Relaxed structures: P-3m1 CaI2(0001) on Immm Sr2PdO3(001)

3 cells of CaI2(0001) on 4 of Sr2PdO3(001), with [01-10] along [010]; the film is strained by +4.9% and +3.1% in the plane and −3.5% along its normal. The learned potential PET-MAD placed the film on the substrate, for up to three pairs of terminations. DFT then relaxed up to 6 Å on each side of the interface, with the rest of the substrate held and the rest of the film rigid, and the same atoms of each slab alone.

The interface (9 Ca, 18 I, 48 O, 16 Pd and 32 Sr atoms), relaxed in r2SCAN+rVV10:
123
Lattice="0 7.9849 0 -7.0367 -3.9924 0 0 0 57.6" pbc="T T F"
O -5.276 -1.996 7.143
O -5.276 1.996 7.143
O -1.757 1.996 7.143
O -1.757 5.989 7.143
Sr -3.522 -0.002 7.283
Sr -0.003 -0.002 7.283
Sr -3.522 3.991 7.283
Sr -0.003 3.991 7.283
O -5.284 -0.001 9.099
O -1.766 -0.001 9.099
O -5.284 3.991 9.099
O -1.766 3.991 9.099
Pd -5.275 -1.998 9.182
Pd -5.275 1.994 9.182
Pd -1.757 1.994 9.182
Pd -1.757 5.987 9.182
Sr -3.521 -0.001 11.046
Sr -0.003 -0.001 11.046
Sr -3.521 3.992 11.046
Sr -0.003 3.992 11.046
O -5.276 -1.998 11.23
O -5.276 1.995 11.23
O -1.758 1.995 11.23
O -1.758 5.987 11.23
O -3.518 0 13.509
O 0 0 13.509
O -3.518 3.992 13.509
O 0 3.992 13.509
Sr -5.277 -1.996 13.679
Sr -5.277 1.996 13.679
Sr -1.759 1.996 13.679
Sr -1.759 5.989 13.679
O -3.518 -1.996 15.558
Pd -3.518 0 15.558
Pd 0 0 15.558
O -3.518 1.996 15.558
O 0 1.996 15.558
Pd -3.518 3.992 15.558
Pd 0 3.992 15.558
O 0 5.989 15.558
Sr -5.277 -1.996 17.438
Sr -5.277 1.996 17.438
Sr -1.759 1.996 17.438
Sr -1.759 5.989 17.438
O -3.518 0 17.607
O 0 0 17.607
O -3.518 3.992 17.607
O 0 3.992 17.607
O -5.277 -1.996 19.899
O -5.277 1.996 19.899
O -1.759 1.996 19.899
O -1.759 5.989 19.899
Sr -3.518 0 20.069
Sr 0 0 20.069
Sr -3.518 3.992 20.069
Sr 0 3.993 20.069
Pd -5.277 -1.996 21.948
O -5.277 0 21.948
O -1.759 0 21.948
Pd -5.277 1.996 21.948
Pd -1.759 1.996 21.948
O -5.277 3.992 21.948
O -1.759 3.992 21.948
Pd -1.759 5.989 21.948
Sr -3.518 0 23.827
Sr 0 0 23.827
Sr -3.518 3.992 23.827
Sr 0 3.992 23.827
O -5.277 -1.996 23.997
O -5.277 1.996 23.997
O -1.759 1.996 23.997
O -1.759 5.989 23.997
O -3.539 0.005 26.282
O -0.021 0.003 26.282
O -3.539 3.983 26.28
O -0.02 3.986 26.28
Sr -5.253 1.995 26.45
Sr -1.738 5.987 26.448
Sr -5.261 -1.998 26.453
Sr -1.739 1.995 26.455
Pd -3.563 0 28.343
Pd -0.044 -0.003 28.343
Pd -3.562 3.988 28.341
Pd -0.045 3.99 28.342
O -6.927 -1.999 28.391
O -6.915 1.994 28.361
O -3.389 1.994 28.395
O -3.415 5.986 28.356
Sr -5.248 -2.001 30.212
Sr -5.256 1.992 30.21
Sr -1.731 1.991 30.235
Sr -1.736 5.984 30.188
O -3.547 -0.008 30.387
O -0.026 -0.009 30.387
O -3.545 3.995 30.383
O -0.029 3.994 30.384
I -6.465 -1.858 33.638
I -4.067 2.134 33.641
I -1.749 6.112 33.685
Ca -4.107 -0.536 35.313
Ca -6.426 3.457 35.311
Ca -1.748 3.451 35.357
I -6.43 0.787 37.015
I -1.748 0.767 37.009
I -4.104 4.779 37.016
I -6.436 -1.941 40.397
I -4.09 2.051 40.397
I -1.745 6.044 40.397
Ca -4.09 -0.617 42.1
Ca -6.435 3.376 42.1
Ca -1.744 3.376 42.1
I -6.436 0.708 43.8
I -1.744 0.708 43.8
I -4.09 4.7 43.8
I -6.444 -1.977 47.134
I -4.099 2.015 47.134
I -1.753 6.008 47.134
Ca -4.098 -0.657 48.828
Ca -6.443 3.335 48.828
Ca -1.752 3.335 48.828
I -6.442 0.665 50.507
I -1.75 0.665 50.507
I -4.096 4.658 50.507

The strained slab of P-3m1 CaI2(0001) alone (9 Ca and 18 I atoms), relaxed in r2SCAN+rVV10:
27
Lattice="0 7.9849 0 -7.0367 -3.9924 0 0 0 30.24" pbc="T T F"
I -6.43 -1.876 6.72
I -4.088 2.114 6.722
I -1.741 6.106 6.721
Ca -4.085 -0.556 8.406
Ca -6.431 3.434 8.407
Ca -1.741 3.432 8.406
I -6.434 0.761 10.098
I -1.742 0.762 10.1
I -4.085 4.759 10.1
I -6.435 -1.916 13.41
I -4.09 2.076 13.41
I -1.744 6.069 13.41
Ca -4.089 -0.592 15.113
Ca -6.435 3.4 15.113
Ca -1.744 3.4 15.113
I -6.435 0.732 16.813
I -1.744 0.732 16.813
I -4.089 4.725 16.813
I -6.444 -1.953 20.148
I -4.098 2.04 20.148
I -1.752 6.032 20.148
Ca -4.097 -0.633 21.841
Ca -6.443 3.36 21.841
Ca -1.752 3.36 21.841
I -6.441 0.69 23.52
I -1.75 0.69 23.52
I -4.095 4.682 23.52
